Relaxed surfaces of RbTl3O5 (Pnma)

Miller indices refer to the conventional cell with roughly a = 10.0 Å, b = 3.5 Å, c = 17.5 Å. A slab's termination, or an adsorbate's site, needn't be the most stable one. Unless it was free, the lattice is the bulk crystal's, which may come from another functional.

A (001) slab (20 O, 4 Rb and 12 Tl atoms), relaxed in r2SCAN:
36
Lattice="3.4784 0 0 0 10.0042 0 0 0 32.557" pbc="T T F"
O 2.609 0.441 8.075
O 0.87 7.302 8.323
Tl 2.609 8.378 8.792
Tl 0.87 1.558 8.884
O 2.609 2.822 9.713
Rb 0.87 5.22 10.135
O 0.87 0.459 10.844
O 2.609 7.676 10.972
Tl 2.609 1.686 11.772
Tl 0.87 8.566 12.083
O 0.87 2.651 12.858
O 2.609 9.928 13.295
O 0.87 7.291 13.889
Rb 2.609 4.806 14.33
Tl 0.87 1.27 14.676
Tl 2.609 8.286 15.043
O 2.609 2.201 15.593
O 0.87 9.483 15.895
O 0.87 4.481 16.662
O 2.609 7.203 16.964
Tl 2.609 3.284 17.514
Tl 0.87 6.272 17.881
Rb 2.609 9.808 18.227
O 0.87 2.289 18.668
O 2.609 4.926 19.262
O 0.87 7.653 19.699
Tl 0.87 3.563 20.474
Tl 2.609 6.688 20.785
O 2.609 2.674 21.585
O 0.87 5.462 21.713
Rb 0.87 0.218 22.422
O 2.609 7.824 22.844
Tl 0.87 6.56 23.673
Tl 2.609 3.376 23.765
O 0.87 2.299 24.234
O 2.609 5.444 24.482

A (001) slab with H added as an adsorbate (1 H, 40 O, 8 Rb and 24 Tl atoms), relaxed in r2SCAN with the first 56 atoms held:
73
Lattice="6.9569 0 0 0 10.0042 0 0 0 32.557" pbc="T T F"
O 2.609 0.441 6.825
O 6.087 0.441 6.825
O 0.87 7.302 7.073
O 4.348 7.302 7.073
Tl 2.609 8.378 7.542
Tl 6.087 8.378 7.542
Tl 0.87 1.558 7.634
Tl 4.348 1.558 7.634
O 2.609 2.822 8.463
O 6.087 2.822 8.463
Rb 0.87 5.22 8.885
Rb 4.348 5.22 8.885
O 0.87 0.459 9.594
O 4.348 0.459 9.594
O 2.609 7.676 9.722
O 6.087 7.676 9.722
Tl 2.609 1.686 10.522
Tl 6.087 1.686 10.522
Tl 0.87 8.566 10.833
Tl 4.348 8.566 10.833
O 0.87 2.651 11.608
O 4.348 2.651 11.608
O 2.609 9.928 12.045
O 6.087 9.928 12.045
O 0.87 7.291 12.639
O 4.348 7.291 12.639
Rb 2.609 4.806 13.08
Rb 6.087 4.806 13.08
Tl 0.87 1.27 13.426
Tl 4.348 1.27 13.426
Tl 2.609 8.286 13.793
Tl 6.087 8.286 13.793
O 2.609 2.201 14.343
O 6.087 2.201 14.343
O 0.87 9.483 14.645
O 4.348 9.483 14.645
O 0.87 4.481 15.412
O 4.348 4.481 15.412
O 2.609 7.203 15.714
O 6.087 7.203 15.714
Tl 2.609 3.284 16.264
Tl 6.087 3.284 16.264
Tl 0.87 6.272 16.631
Tl 4.348 6.272 16.631
Rb 2.609 9.808 16.977
Rb 6.087 9.808 16.977
O 0.87 2.289 17.418
O 4.348 2.289 17.418
O 2.609 4.926 18.012
O 6.087 4.926 18.012
O 0.87 7.653 18.449
O 4.348 7.653 18.449
Tl 0.87 3.563 19.224
Tl 4.348 3.563 19.224
Tl 2.609 6.688 19.535
Tl 6.087 6.688 19.535
O 2.587 2.639 20.378
O 6.109 2.638 20.376
O 0.869 5.415 20.523
O 4.348 5.387 20.553
Rb 0.87 0.213 20.912
Rb 4.349 0.258 21.33
O 2.608 7.863 21.555
O 6.086 7.863 21.555
Tl 2.695 3.564 22.37
Tl 6.007 3.564 22.367
Tl 0.868 6.659 22.435
Tl 4.347 6.658 22.459
O 0.872 2.315 23.024
O 4.352 2.408 23.027
O 2.584 5.504 23.27
O 6.107 5.504 23.27
H 0.871 2.272 23.989
